Relaxed structures: ZrPt5As

One point defect at a time was put into ZrPt5As: Zr vacancy; Pt-on-Zr antisite; Pt interstitial. The perfect cell has 28 atoms. Its lattice was held, and the atoms relaxed.

ZrPt5As (P4/mmm), relaxed in PBEsol:
{"group": "P4/mmm", "cell": {"a": 4.004, "c": 7.138}, "sites": [["As", "1d", 0.5, 0.5, 0.5], ["Pt", "1c", 0.5, 0.5, 0], ["Pt", "4i", 0, 0.5, 0.2791], ["Zr", "1a", 0, 0, 0]]}

A neutral Zr vacancy in ZrPt5As (P4/mmm), 28-atom cell, relaxed in r2SCAN:
{"group": "I4/mmm", "cell": {"a": 8.052, "c": 14.374}, "sites": [["As", "8f", 0.25, 0.25, 0.25], ["Pt", "8h", 0.2462, 0.2462, 0], ["Pt", "16n", 0, 0.247, 0.1383], ["Pt", "16n", 0, 0.2505, 0.3608], ["Zr", "2b", 0, 0, 0.5], ["Zr", "4c", 0, 0.5, 0]]}

A neutral Zr vacancy in ZrPt5As (P4/mmm), 28-atom cell, relaxed in PBEsol:
{"group": "I4/mmm", "cell": {"a": 8.008, "c": 14.276}, "sites": [["As", "8f", 0.25, 0.25, 0.25], ["Pt", "8h", 0.2463, 0.2463, 0], ["Pt", "16n", 0, 0.247, 0.1384], ["Pt", "16n", 0, 0.2505, 0.3608], ["Zr", "2b", 0, 0, 0.5], ["Zr", "4c", 0, 0.5, 0]]}

A neutral Pt-on-Zr antisite in ZrPt5As (P4/mmm), 28-atom cell, relaxed in r2SCAN:
{"group": "I4/mmm", "cell": {"a": 8.052, "c": 14.374}, "sites": [["As", "8f", 0.25, 0.25, 0.25], ["Pt", "2a", 0, 0, 0], ["Pt", "8h", 0.2487, 0.2487, 0.5], ["Pt", "16n", 0, 0.2489, 0.1395], ["Pt", "16n", 0, 0.2507, 0.3598], ["Zr", "2b", 0, 0, 0.5], ["Zr", "4c", 0, 0.5, 0]]}

A neutral Pt-on-Zr antisite in ZrPt5As (P4/mmm), 28-atom cell, relaxed in PBEsol:
{"group": "I4/mmm", "cell": {"a": 8.008, "c": 14.276}, "sites": [["As", "8f", 0.25, 0.25, 0.25], ["Pt", "2a", 0, 0, 0], ["Pt", "8h", 0.2487, 0.2487, 0.5], ["Pt", "16n", 0, 0.2487, 0.1394], ["Pt", "16n", 0, 0.2507, 0.3598], ["Zr", "2b", 0, 0, 0.5], ["Zr", "4c", 0, 0.5, 0]]}

A neutral Pt interstitial in ZrPt5As (P4/mmm), 28-atom cell, relaxed in r2SCAN:
{"group": "I4/mmm", "cell": {"a": 8.052, "c": 14.374}, "sites": [["As", "8h", 0.2422, 0.2422, 0.5], ["Pt", "2a", 0, 0, 0], ["Pt", "8f", 0.25, 0.25, 0.25], ["Pt", "16n", 0, 0.2401, 0.3847], ["Pt", "16n", 0, 0.2715, 0.11], ["Zr", "4d", 0, 0.5, 0.25], ["Zr", "4e", 0, 0, 0.2382]]}

A neutral Pt interstitial in ZrPt5As (P4/mmm), 28-atom cell, relaxed in PBEsol:
{"group": "I4/mmm", "cell": {"a": 8.008, "c": 14.276}, "sites": [["As", "8h", 0.2415, 0.2415, 0.5], ["Pt", "2a", 0, 0, 0], ["Pt", "8f", 0.25, 0.25, 0.25], ["Pt", "16n", 0, 0.2399, 0.3839], ["Pt", "16n", 0, 0.2726, 0.109], ["Zr", "4d", 0, 0.5, 0.25], ["Zr", "4e", 0, 0, 0.2369]]}
